Relaxed structures from a DFT study of interstitial H in amorphous Ga-Zn oxide (Ga:Zn = 5:1)

They can include metastable forms and reference structures, such as a clean host or a free molecule. Learned potentials proposed many of the starting structures, and made any amorphous part.

A periodic cell (Ga60HO102Zn12, charge +1), relaxed in HSE06:
175
Lattice="12.7669 0 0 0 12.7669 0 0 0 12.7669" pbc="T T T"
Ga 3.673 7.044 0.118
O 5.643 11.499 0.14
O 12.217 12.122 0.149
O 10.93 3.942 0.166
O 0.766 5.18 0.208
O 7.617 0.627 0.267
O 11.966 9.182 0.321
Ga 5.909 9.721 0.273
O 0.549 2.178 0.358
H 8.282 8.787 0.423
Ga 11.814 1.08 0.581
Ga 1.197 8.951 0.568
O 2.696 0.225 0.729
Ga 7.131 2.362 0.654
Ga 1.267 11.761 0.71
Zn 10.912 10.823 0.8
O 4.615 8.577 0.92
O 5.894 3.969 1.031
O 10.552 6.536 0.95
O 7.604 9.155 1.039
O 2.823 3.082 1.215
Zn 4.46 12.541 1.308
O 8.093 5.974 1.369
Zn 8.448 12.186 1.469
O 3.035 6.103 1.579
Ga 1.775 1.58 1.703
O 0.551 7.637 1.814
Ga 11.463 7.989 1.763
Ga 4.49 3.069 1.901
Ga 1.1 5.87 1.95
O 1.671 10.269 1.877
Ga 11.218 3.627 1.959
O 0.66 0.11 2.211
O 5.205 1.412 2.17
O 11.099 1.798 2.181
O 10.111 9.353 2.247
Ga 6.661 5.263 2.268
O 7.896 2.215 2.401
O 12.737 4.335 2.635
Ga 9.646 6.123 2.642
O 10.1 11.983 2.647
Ga 4.89 8.231 2.728
O 5.354 6.463 2.841
Ga 8.187 8.806 2.805
O 9.844 4.329 2.967
O 4.367 11.379 2.981
O 7.181 12.15 2.987
O 6.34 9.234 3.209
Ga 6.689 1.123 3.266
Ga 2.784 10.477 3.322
Ga 3.657 5.665 3.354
O 11.224 7.029 3.372
O 4.312 3.923 3.534
Ga 10.481 0.772 3.625
O 1.582 2.079 3.622
O 1.778 5.53 3.693
O 8.503 7.194 3.663
O 3.464 8.786 3.749
Ga 5.997 10.964 3.709
O 6.998 4.286 3.79
Ga 10.269 10.506 3.836
Ga 8.607 3.297 3.93
Ga 0.939 0.345 3.979
Ga 0.768 3.711 4.223
O 8.679 9.629 4.455
O 1.9 11.645 4.58
O 12.004 0.412 4.651
O 9.199 1.603 4.655
O 11.757 9.774 4.705
Ga 11.857 7.905 4.828
O 6.245 1.757 4.931
Ga 5.529 3.545 4.904
O 3.719 6.319 5.151
O 11.977 3.108 5.254
Ga 8.769 7.947 5.453
O 6.538 11.074 5.467
O 10.04 11.534 5.474
O 9.06 4.059 5.638
Ga 1.889 6.124 5.582
O 0.542 7.344 5.704
Zn 3.734 8.365 5.698
O 1.6 4.301 5.845
O 10.48 7.509 6.042
O 3.756 10.308 6.095
Ga 8.371 10.982 6.099
Ga 12.148 1.417 6.23
O 4.133 2.566 6.199
Ga 11.701 10.891 6.336
Ga 10.668 3.751 6.367
O 6.074 4.42 6.404
O 7.511 7.027 6.369
Ga 2.16 11.138 6.375
Zn 5.109 6.014 6.583
Zn 8.599 1.411 6.664
Ga 5.541 1.499 6.708
O 1.181 1.595 6.719
Zn 7.883 5.152 6.663
Ga 2.443 2.952 6.816
O 0.734 10.058 6.786
Ga 5.288 10.965 6.789
O 5.078 7.922 7.043
O 8.412 9.324 7.023
O 2.525 7.568 7.192
O 12.221 12.502 7.196
O 10.591 2.001 7.289
O 8.124 12.346 7.362
O 5.048 12.662 7.45
Ga 6.782 8.33 7.601
Ga 0.93 8.407 7.625
O 6.978 2.072 7.665
O 10.986 4.985 7.658
Ga 11.034 6.82 7.676
O 2.463 12.27 7.764
O 10.989 10.204 7.906
O 6.057 10.102 8.201
Ga 0.902 0.285 8.306
O 12.549 7.306 8.437
O 2.47 3.657 8.496
O 4.639 5.727 8.493
Zn 6.527 3.693 8.635
O 8.064 4.851 8.609
Ga 3.701 7.325 8.619
Ga 9.541 9.307 8.622
O 9.725 7.457 8.858
Ga 7.498 11.959 9.045
Ga 3.96 12.502 8.998
Ga 10.989 1.522 9.136
O 0.052 1.639 9.245
O 7.094 7.578 9.24
Ga 11.591 11.118 9.443
Zn 10.897 4.485 9.494
O 1.471 8.856 9.526
Ga 3.548 4.702 9.577
Ga 8.431 6.29 9.639
O 8.414 10.426 9.551
O 0.559 11.626 9.618
Zn 1.056 3.227 9.7
O 3.408 1.22 9.766
O 2.516 6.259 9.826
O 10.564 12.623 9.828
O 4.506 8.332 9.927
Ga 5.211 10.065 9.91
O 3.53 10.909 9.862
O 10.041 2.817 9.981
O 5.805 11.942 10.014
O 5.207 3.75 10.193
Ga 1.812 10.462 10.338
O 10.829 9.739 10.382
O 7.926 0.307 10.487
O 12.54 4.359 10.516
Ga 1.236 7.31 10.547
Ga 5.983 7.435 10.747
Ga 4.207 2.297 10.93
O 9.958 5.488 11.07
O 2.729 3.515 11.158
O 7.463 6.219 11.309
O 12.32 7.06 11.32
O 6.395 9.283 11.323
Zn 8.549 9.846 11.331
Ga 9.481 0.003 11.391
Ga 11.137 8.425 11.556
Ga 6.396 0.064 11.68
Ga 9.7 3.115 11.774
Zn 6.26 4.644 11.759
O 4.957 6.296 11.846
Ga 11.892 5.305 11.972
O 9.332 8.183 12.02
O 5.416 1.609 12.098
O 1.548 10.443 12.14
O 7.948 3.444 12.184
O 2.149 7.804 12.197
O 10.3 1.374 12.29
Ga 8.986 6.351 12.495
O 9.28 11.288 12.525
Ga 1.634 3.629 12.618

A periodic cell (Ga60HO102Zn12, charge -1), relaxed in r2SCAN:
175
Lattice="12.7669 0 0 0 12.7669 0 0 0 12.7669" pbc="T T T"
Ga 3.63 7.034 0.079
O 12.122 9.142 0.128
O 12.315 12.189 0.055
O 10.909 3.945 0.217
O 0.761 5.231 0.236
Ga 5.61 9.938 0.177
O 7.485 0.505 0.33
O 0.5 2.246 0.403
Ga 1.252 8.985 0.481
Ga 11.784 1.095 0.575
Ga 7.116 2.292 0.65
O 2.68 0.356 0.722
O 7.368 10.217 0.74
Ga 1.328 11.824 0.66
Zn 11.108 10.833 0.762
O 10.652 6.553 0.925
O 4.541 8.606 0.902
O 5.892 3.993 1.036
O 2.79 3.153 1.248
H 7.764 9.422 1.261
O 8.195 5.867 1.413
Zn 8.374 11.933 1.415
Zn 4.418 12.62 1.351
O 3.043 6.102 1.567
Ga 1.73 1.645 1.739
Ga 11.585 8.034 1.73
O 0.653 7.683 1.814
O 1.685 10.314 1.816
Ga 4.48 3.104 1.893
Ga 11.238 3.6 1.996
Ga 1.12 5.899 1.973
O 0.652 0.12 2.209
O 5.198 1.448 2.189
O 11.098 1.774 2.207
O 10.708 9.584 2.204
Ga 6.697 5.256 2.277
O 7.908 2.224 2.397
O 12.759 4.349 2.655
Ga 9.712 6.124 2.696
Ga 4.832 8.234 2.705
O 9.97 12 2.675
O 5.364 6.462 2.786
Ga 8.046 8.471 2.873
O 4.383 11.323 2.927
O 9.906 4.315 3.038
O 7.138 12.147 3.018
Ga 6.71 1.118 3.267
Ga 3.682 5.672 3.344
Ga 2.765 10.473 3.29
O 11.265 7.062 3.361
O 6.224 9.108 3.467
Ga 10.396 0.738 3.629
O 4.29 3.919 3.554
O 1.56 2.097 3.657
O 1.801 5.571 3.716
O 3.358 8.751 3.721
Ga 6.021 10.908 3.718
O 6.984 4.27 3.807
Ga 10.267 10.468 3.789
O 8.516 6.916 3.899
Ga 0.906 0.344 3.978
Ga 8.611 3.316 3.954
Ga 0.776 3.752 4.257
O 8.77 9.47 4.464
O 11.969 0.421 4.648
O 1.905 11.653 4.566
O 9.174 1.623 4.697
Ga 11.858 7.931 4.841
O 11.763 9.789 4.778
O 6.246 1.763 4.932
Ga 5.528 3.552 4.914
O 3.795 6.331 5.136
O 11.981 3.146 5.272
O 10.017 11.556 5.437
Ga 8.819 7.873 5.538
O 6.605 11.054 5.486
Ga 1.951 6.179 5.606
Zn 3.806 8.387 5.64
O 9.064 4.083 5.672
O 0.567 7.383 5.701
O 1.625 4.348 5.872
O 10.542 7.457 6.103
O 3.792 10.321 6.074
Ga 8.42 10.928 6.134
Ga 12.131 1.433 6.215
O 4.141 2.577 6.214
Ga 11.681 10.921 6.316
Ga 10.67 3.771 6.4
O 6.105 4.405 6.428
Ga 2.191 11.155 6.367
Zn 5.227 6.061 6.546
O 7.521 7.002 6.479
Zn 8.607 1.362 6.686
Ga 5.567 1.504 6.7
O 1.168 1.633 6.7
Zn 7.918 5.138 6.741
Ga 2.45 2.972 6.82
O 0.762 10.095 6.816
Ga 5.337 10.954 6.784
O 5.108 7.958 7.036
O 2.55 7.561 7.128
O 8.456 9.305 7.119
O 12.225 12.523 7.196
O 10.584 2.007 7.288
O 8.181 12.301 7.422
O 5.066 12.663 7.404
Ga 0.946 8.411 7.568
O 6.999 2.065 7.681
O 11.014 4.971 7.722
Ga 6.818 8.341 7.661
O 2.496 12.35 7.706
Ga 11.064 6.814 7.753
O 10.943 10.25 7.87
O 6.105 10.111 8.217
Ga 0.929 0.332 8.282
O 4.648 5.713 8.428
O 12.646 7.242 8.439
O 2.474 3.638 8.515
Zn 6.509 3.697 8.63
Ga 3.715 7.313 8.56
O 8.054 4.845 8.683
Ga 9.574 9.326 8.781
O 9.754 7.438 8.928
Ga 4.001 12.53 8.967
Ga 10.994 1.552 9.134
Ga 7.543 11.905 9.105
O 0.062 1.675 9.235
O 7.091 7.558 9.296
Ga 11.629 11.16 9.372
O 1.47 8.871 9.476
Zn 10.933 4.496 9.56
Ga 3.567 4.718 9.557
O 0.596 11.673 9.589
Zn 1.057 3.257 9.73
Ga 8.443 6.279 9.736
O 3.525 10.89 9.708
O 3.404 1.215 9.781
O 2.497 6.247 9.752
O 8.401 10.382 9.754
O 10.575 12.642 9.786
O 4.468 8.313 9.875
Ga 5.183 10.057 9.878
O 10.03 2.835 9.976
O 5.791 11.979 9.958
O 5.194 3.768 10.176
O 10.948 9.712 10.259
Ga 1.831 10.473 10.285
Ga 1.174 7.285 10.432
O 7.927 0.313 10.522
O 12.539 4.319 10.627
Ga 5.94 7.439 10.77
Ga 4.184 2.326 10.938
O 9.889 5.421 11.115
O 2.711 3.535 11.171
O 12.272 6.992 11.205
O 6.229 9.288 11.321
Ga 9.52 0.002 11.371
O 7.433 6.245 11.404
Ga 11.154 8.419 11.476
Ga 6.319 0.093 11.654
Zn 8.404 9.849 11.65
Ga 9.679 3.173 11.775
Zn 6.274 4.631 11.786
O 4.894 6.257 11.804
O 9.373 8.169 11.909
O 5.43 1.701 12.096
Ga 11.856 5.34 12.069
O 2.13 7.789 12.105
O 1.705 10.504 12.097
O 7.903 3.381 12.161
O 10.281 1.412 12.282
O 9.519 11.321 12.484
Ga 1.6 3.667 12.622
Ga 8.994 6.448 12.562
O 5.159 11.649 12.625

A periodic cell (Ga60HO102Zn12, charge -1), relaxed in HSE06:
175
Lattice="12.7669 0 0 0 12.7669 0 0 0 12.7669" pbc="T T T"
Ga 3.655 7.049 0.103
O 12.119 9.133 0.128
O 12.323 12.204 0.075
O 10.931 3.945 0.223
O 0.771 5.215 0.239
Ga 5.623 9.939 0.167
O 7.5 0.513 0.315
O 0.514 2.241 0.408
Ga 1.245 8.988 0.493
Ga 11.785 1.112 0.562
Ga 7.132 2.295 0.644
O 2.681 0.349 0.729
O 7.385 10.211 0.704
Ga 1.332 11.824 0.667
Zn 11.12 10.835 0.758
O 10.633 6.568 0.949
O 4.562 8.616 0.914
O 5.897 3.998 1.036
H 7.778 9.433 1.227
O 2.8 3.139 1.254
O 8.183 5.877 1.405
Zn 8.371 11.936 1.416
Zn 4.419 12.617 1.36
O 3.048 6.108 1.57
Ga 1.734 1.635 1.745
Ga 11.58 8.037 1.741
O 0.645 7.675 1.808
O 1.699 10.313 1.817
Ga 4.491 3.107 1.889
Ga 11.24 3.603 2.001
Ga 1.122 5.899 1.97
O 0.674 0.111 2.223
O 5.203 1.455 2.179
O 11.101 1.776 2.2
O 10.758 9.609 2.224
Ga 6.697 5.262 2.278
O 7.904 2.226 2.393
O 12.756 4.349 2.663
Ga 9.71 6.131 2.689
Ga 4.846 8.242 2.715
O 9.954 12.003 2.697
O 5.362 6.466 2.788
Ga 8.064 8.482 2.859
O 4.378 11.336 2.948
O 9.9 4.321 3.025
O 7.119 12.155 3.006
Ga 6.706 1.125 3.258
Ga 3.682 5.674 3.342
Ga 2.767 10.478 3.297
O 11.259 7.074 3.371
O 4.304 3.928 3.544
O 6.234 9.126 3.453
Ga 10.399 0.745 3.623
O 1.557 2.09 3.659
O 1.804 5.56 3.704
O 3.374 8.764 3.723
Ga 6.021 10.915 3.72
O 6.989 4.264 3.796
Ga 10.27 10.472 3.803
O 8.515 6.921 3.888
Ga 0.905 0.339 3.986
Ga 8.617 3.321 3.95
Ga 0.771 3.739 4.255
O 8.777 9.469 4.472
O 11.967 0.438 4.644
O 1.899 11.647 4.577
O 9.174 1.629 4.688
Ga 11.857 7.933 4.85
O 11.756 9.788 4.803
O 6.227 1.758 4.921
Ga 5.533 3.546 4.9
O 3.772 6.337 5.129
O 11.984 3.149 5.285
Ga 8.817 7.867 5.523
O 6.603 11.057 5.485
O 10.013 11.546 5.454
Ga 1.936 6.17 5.585
O 9.07 4.081 5.667
O 0.57 7.377 5.692
Zn 3.789 8.392 5.651
O 1.626 4.342 5.858
O 10.533 7.459 6.098
O 3.787 10.326 6.084
Ga 8.415 10.921 6.142
Ga 12.131 1.433 6.216
O 4.131 2.578 6.21
Ga 11.669 10.912 6.335
Ga 10.667 3.766 6.402
O 6.095 4.41 6.404
Ga 2.184 11.147 6.374
Zn 5.2 6.054 6.533
O 7.533 7.006 6.478
Zn 8.602 1.353 6.687
Ga 5.549 1.504 6.69
O 1.165 1.627 6.701
Zn 7.904 5.133 6.725
Ga 2.442 2.967 6.815
O 0.761 10.087 6.831
Ga 5.334 10.963 6.78
O 5.109 7.949 7.021
O 2.542 7.566 7.136
O 8.445 9.306 7.126
O 12.226 12.519 7.181
O 10.587 2.004 7.29
O 8.163 12.294 7.426
O 5.047 12.666 7.398
Ga 6.81 8.337 7.648
Ga 0.945 8.408 7.586
O 6.982 2.066 7.66
O 11.002 4.974 7.715
Ga 11.047 6.814 7.742
O 2.482 12.337 7.718
O 10.925 10.264 7.89
O 6.087 10.107 8.207
Ga 0.912 0.311 8.279
O 4.624 5.704 8.407
O 12.612 7.266 8.425
O 2.466 3.631 8.509
Zn 6.517 3.684 8.637
Ga 3.712 7.305 8.553
O 8.046 4.848 8.675
Ga 9.564 9.319 8.78
O 9.74 7.431 8.926
Ga 3.996 12.525 8.969
Ga 10.993 1.549 9.138
Ga 7.537 11.89 9.11
O 0.059 1.655 9.231
O 7.07 7.555 9.284
Ga 11.608 11.155 9.398
Ga 3.558 4.71 9.538
O 1.464 8.862 9.5
Zn 10.941 4.497 9.553
O 0.578 11.656 9.589
Zn 1.069 3.221 9.743
Ga 8.419 6.288 9.714
O 3.517 10.896 9.727
O 3.426 1.217 9.778
O 2.505 6.242 9.766
O 8.396 10.37 9.755
O 10.572 12.648 9.8
O 4.464 8.308 9.857
Ga 5.171 10.053 9.866
O 10.039 2.837 9.975
O 5.787 11.972 9.954
O 5.184 3.781 10.175
O 10.938 9.697 10.266
Ga 1.821 10.472 10.292
O 7.92 0.298 10.52
Ga 1.217 7.291 10.481
O 12.546 4.304 10.614
Ga 5.936 7.451 10.765
Ga 4.192 2.33 10.933
O 9.914 5.401 11.14
O 2.706 3.515 11.173
O 12.3 6.982 11.214
O 6.202 9.288 11.308
Ga 9.508 0.025 11.383
O 7.449 6.248 11.384
Ga 11.169 8.399 11.473
Zn 8.447 9.854 11.65
Ga 6.318 0.095 11.651
Ga 9.691 3.205 11.77
Zn 6.283 4.643 11.794
O 4.917 6.284 11.824
O 9.39 8.157 11.901
Ga 11.877 5.317 12.049
O 5.444 1.708 12.08
O 2.152 7.799 12.133
O 1.685 10.504 12.101
O 7.915 3.389 12.165
O 10.287 1.433 12.272
O 9.535 11.341 12.485
Ga 1.618 3.657 12.636
Ga 9.002 6.446 12.56
O 5.179 11.652 12.638

A periodic cell (Ga60HO102Zn12, charge -1), relaxed in r2SCAN:
175
Lattice="12.7669 0 0 0 12.7669 0 0 0 12.7669" pbc="T T T"
Ga 3.697 6.838 0.06
O 12.264 12.139 0.146
O 10.977 3.917 0.191
O 0.78 5.175 0.202
O 7.669 0.563 0.254
O 12.021 9.195 0.31
O 0.58 2.164 0.361
Ga 5.772 9.844 0.431
Ga 11.808 1.101 0.542
Ga 1.257 8.936 0.572
Ga 7.13 2.298 0.65
Ga 1.302 11.758 0.719
O 2.737 0.216 0.757
O 4.908 8.069 0.762
Zn 10.946 10.854 0.842
O 10.591 6.531 0.926
O 5.894 4.021 1.025
O 7.588 9.76 1.106
O 2.84 3.058 1.233
Zn 8.236 11.805 1.342
Zn 4.506 12.502 1.345
O 8.104 5.993 1.357
O 3.046 5.944 1.558
Ga 1.796 1.561 1.726
Ga 11.499 7.993 1.745
H 4.794 10.167 1.675
O 0.596 7.626 1.815
Ga 4.521 3.087 1.891
O 1.736 10.27 1.882
Ga 11.235 3.619 1.984
Ga 1.12 5.844 1.958
O 5.31 1.439 2.065
O 0.695 0.089 2.243
O 11.12 1.786 2.179
O 10.175 9.348 2.23
Ga 6.66 5.291 2.262
O 7.929 2.22 2.398
O 0.007 4.32 2.643
Ga 9.652 6.149 2.619
Ga 4.934 8.229 2.611
O 10.112 11.948 2.622
Ga 8.157 8.915 2.686
O 5.362 6.439 2.938
O 9.859 4.348 2.971
O 7.163 12.102 2.988
Ga 6.735 1.087 3.242
Ga 2.842 10.534 3.341
O 4.333 11.647 3.27
Ga 3.676 5.651 3.374
O 11.26 7.003 3.351
O 6.336 9.127 3.402
Ga 10.457 0.734 3.592
O 4.302 3.887 3.557
O 8.508 7.275 3.577
O 1.597 2.083 3.654
O 1.789 5.561 3.726
O 3.504 8.809 3.68
Ga 5.971 10.912 3.73
O 7.015 4.306 3.792
Ga 10.289 10.507 3.823
Ga 8.614 3.295 3.915
Ga 0.943 0.346 4.01
Ga 0.804 3.729 4.253
O 8.688 9.667 4.434
O 1.841 11.613 4.62
O 11.995 0.43 4.654
O 9.213 1.6 4.659
O 11.764 9.769 4.718
Ga 11.836 7.897 4.819
O 6.251 1.755 4.89
Ga 5.558 3.554 4.902
O 3.744 6.326 5.172
O 11.999 3.133 5.26
Ga 8.722 7.978 5.382
O 6.559 11.069 5.496
O 10.054 11.567 5.464
O 9.071 4.082 5.619
Ga 1.912 6.162 5.631
Zn 3.795 8.371 5.615
O 0.51 7.336 5.719
O 1.63 4.325 5.884
O 10.425 7.489 5.995
O 3.747 10.286 6.12
Ga 8.398 10.961 6.109
Ga 12.161 1.43 6.232
O 4.169 2.581 6.217
O 7.486 7.047 6.339
Ga 11.695 10.914 6.338
Ga 10.671 3.759 6.364
O 6.111 4.433 6.414
Ga 2.155 11.131 6.405
Zn 7.927 5.191 6.648
Zn 5.176 6.059 6.565
Zn 8.641 1.36 6.669
Ga 5.575 1.469 6.664
O 1.2 1.632 6.738
O 0.711 10.071 6.829
Ga 5.295 10.944 6.803
Ga 2.486 2.979 6.851
O 5.085 7.973 7.032
O 8.427 9.329 7.077
O 2.512 7.586 7.155
O 12.251 12.523 7.21
O 10.601 2.01 7.284
O 8.181 12.308 7.404
O 5.037 12.662 7.41
O 7.022 2.061 7.605
O 10.976 5.009 7.646
Ga 0.905 8.402 7.626
Ga 6.799 8.371 7.618
Ga 10.969 6.853 7.651
O 2.483 12.29 7.768
O 10.917 10.273 7.891
O 6.079 10.122 8.246
Ga 0.94 0.335 8.325
O 12.48 7.342 8.425
O 2.531 3.673 8.536
Zn 6.509 3.701 8.521
O 4.644 5.766 8.451
O 8.055 4.871 8.594
Ga 3.704 7.362 8.582
Ga 9.556 9.336 8.777
O 9.68 7.449 8.872
Ga 4.002 12.509 9.003
Ga 7.536 11.879 9.078
Ga 10.998 1.552 9.155
O 0.069 1.69 9.256
O 7.024 7.583 9.259
Ga 11.617 11.165 9.406
Zn 10.896 4.529 9.484
O 1.46 8.858 9.528
Ga 3.614 4.77 9.629
Ga 8.361 6.316 9.642
O 0.587 11.671 9.633
Zn 1.073 3.302 9.69
O 2.47 6.269 9.746
O 3.376 1.194 9.802
O 8.389 10.368 9.761
O 3.533 10.91 9.85
O 10.572 12.647 9.819
O 10.026 2.86 9.944
O 4.464 8.351 9.93
O 5.794 11.994 9.948
Ga 5.216 10.084 9.983
O 5.242 3.715 10.084
O 10.955 9.713 10.292
Ga 1.819 10.47 10.331
O 7.942 0.338 10.447
O 12.531 4.382 10.514
Ga 1.256 7.315 10.573
Ga 5.909 7.432 10.79
Ga 4.225 2.319 10.892
O 9.936 5.385 11.126
O 2.777 3.56 11.18
O 7.423 6.232 11.337
O 12.331 7.055 11.32
Ga 9.469 0.018 11.405
O 6.287 9.284 11.429
Ga 11.17 8.458 11.54
Ga 6.406 0.13 11.623
O 4.804 6.061 11.568
Zn 6.287 4.573 11.708
Zn 8.344 9.749 11.678
Ga 9.707 3.195 11.751
O 9.389 8.126 11.884
Ga 11.886 5.314 12.002
O 5.499 1.727 12.05
O 1.598 10.428 12.143
O 10.333 1.422 12.227
O 7.939 3.422 12.19
O 2.197 7.754 12.207
Ga 8.986 6.4 12.49
O 9.397 11.28 12.476
Ga 1.661 3.62 12.634
O 5.527 11.642 12.696

A periodic cell (Ga60HO102Zn12, charge -1), relaxed in HSE06:
175
Lattice="12.7669 0 0 0 12.7669 0 0 0 12.7669" pbc="T T T"
Ga 3.711 6.88 0.089
O 7.675 0.562 0.24
O 11.013 3.891 0.212
O 0.789 5.161 0.218
O 12.268 12.15 0.174
O 12.024 9.183 0.307
O 0.59 2.155 0.369
Ga 5.799 9.874 0.444
Ga 11.806 1.115 0.536
Ga 7.149 2.3 0.635
Ga 1.255 8.942 0.581
Ga 1.305 11.759 0.724
O 2.735 0.213 0.756
O 4.829 8.181 0.805
Zn 10.953 10.849 0.837
O 10.59 6.536 0.939
O 5.903 4.014 1.022
O 7.614 9.759 1.106
O 2.847 3.047 1.234
O 8.104 5.987 1.337
Zn 4.502 12.491 1.349
Zn 8.251 11.815 1.35
O 3.049 5.956 1.557
Ga 1.8 1.552 1.731
Ga 11.499 7.992 1.749
H 4.926 10.26 1.749
O 0.594 7.626 1.817
Ga 4.53 3.083 1.88
O 1.752 10.271 1.881
Ga 11.24 3.612 2.001
Ga 1.123 5.848 1.96
O 5.301 1.435 2.059
O 11.124 1.78 2.182
O 10.195 9.357 2.238
O 0.721 0.079 2.258
Ga 6.669 5.286 2.251
O 7.917 2.218 2.391
Ga 9.655 6.148 2.606
Ga 4.944 8.24 2.645
O 10.102 11.947 2.639
O 0 4.324 2.663
Ga 8.171 8.922 2.687
O 5.363 6.44 2.903
O 9.854 4.349 2.963
O 7.146 12.107 2.978
Ga 6.722 1.089 3.229
O 4.317 11.663 3.302
Ga 3.68 5.651 3.359
O 11.256 7.012 3.356
O 6.356 9.127 3.413
Ga 2.836 10.546 3.355
O 4.316 3.895 3.538
Ga 10.456 0.735 3.592
O 8.516 7.277 3.558
O 1.59 2.078 3.656
O 1.798 5.552 3.712
O 3.518 8.834 3.697
Ga 5.961 10.912 3.714
O 7.021 4.302 3.779
Ga 10.294 10.507 3.834
Ga 8.617 3.293 3.907
Ga 0.939 0.345 4.021
Ga 0.792 3.714 4.254
O 8.699 9.656 4.434
O 9.207 1.601 4.649
O 1.828 11.611 4.636
O 11.989 0.442 4.651
O 11.759 9.765 4.736
Ga 11.839 7.895 4.824
O 6.233 1.753 4.876
Ga 5.559 3.548 4.882
O 3.728 6.338 5.152
O 11.995 3.133 5.279
Ga 8.726 7.97 5.365
O 6.555 11.065 5.485
O 10.047 11.553 5.476
O 9.075 4.076 5.613
Ga 1.902 6.151 5.598
Zn 3.769 8.382 5.635
O 0.521 7.333 5.706
O 1.628 4.32 5.865
O 10.423 7.487 5.99
O 3.738 10.294 6.141
Ga 8.389 10.957 6.111
Ga 12.15 1.426 6.234
O 4.153 2.581 6.205
O 7.494 7.056 6.33
Ga 10.662 3.753 6.374
O 6.09 4.439 6.383
Ga 11.684 10.899 6.353
Ga 2.145 11.127 6.415
Zn 5.146 6.058 6.545
Ga 5.551 1.47 6.648
Zn 7.903 5.186 6.61
Zn 8.626 1.356 6.671
O 1.189 1.618 6.727
Ga 2.468 2.963 6.831
O 0.708 10.063 6.844
Ga 5.293 10.959 6.792
O 5.082 7.966 7.022
O 8.419 9.332 7.079
O 2.512 7.588 7.171
O 12.244 12.514 7.197
O 10.594 2.003 7.288
O 8.16 12.302 7.404
O 5.015 12.667 7.4
O 6.994 2.066 7.584
Ga 10.956 6.847 7.642
Ga 0.911 8.399 7.644
Ga 6.787 8.384 7.595
O 10.963 5.007 7.651
O 2.468 12.286 7.779
O 10.903 10.28 7.907
O 6.063 10.125 8.232
Ga 0.915 0.307 8.319
O 4.621 5.754 8.425
O 12.458 7.356 8.406
O 2.505 3.652 8.516
Zn 6.494 3.7 8.513
O 8.031 4.875 8.563
Ga 3.715 7.36 8.584
Ga 9.548 9.329 8.774
O 9.664 7.44 8.864
Ga 3.996 12.505 9.002
Ga 7.534 11.865 9.079
Ga 10.99 1.544 9.16
O 0.06 1.663 9.248
O 6.991 7.6 9.239
Ga 11.596 11.156 9.429
Zn 10.931 4.53 9.493
O 1.456 8.846 9.547
Ga 3.587 4.745 9.573
Ga 8.309 6.335 9.576
O 0.57 11.648 9.63
Zn 1.084 3.245 9.716
O 3.408 1.199 9.801
O 2.499 6.266 9.775
O 8.383 10.354 9.76
O 10.566 12.647 9.834
O 10.046 2.864 9.948
O 4.47 8.355 9.925
O 3.526 10.913 9.858
O 5.793 11.986 9.936
Ga 5.212 10.087 9.977
O 5.219 3.744 10.086
O 10.947 9.693 10.296
Ga 1.814 10.464 10.337
O 7.935 0.323 10.443
O 12.56 4.364 10.523
Ga 1.283 7.309 10.6
Ga 5.922 7.461 10.8
Ga 4.233 2.33 10.894
O 2.761 3.536 11.175
O 9.998 5.341 11.18
O 7.467 6.231 11.29
O 12.351 7.039 11.32
Ga 9.454 0.035 11.418
O 6.286 9.289 11.437
Ga 11.187 8.437 11.537
Ga 6.401 0.134 11.614
Zn 6.302 4.595 11.714
O 4.875 6.127 11.651
Zn 8.372 9.743 11.682
Ga 9.73 3.225 11.753
O 9.41 8.113 11.885
O 5.521 1.742 12.033
Ga 11.905 5.291 12.005
O 1.586 10.431 12.147
O 10.334 1.432 12.223
O 7.957 3.429 12.189
O 2.2 7.761 12.225
Ga 9.007 6.387 12.473
O 9.405 11.29 12.475
Ga 1.669 3.612 12.644
O 5.517 11.651 12.674
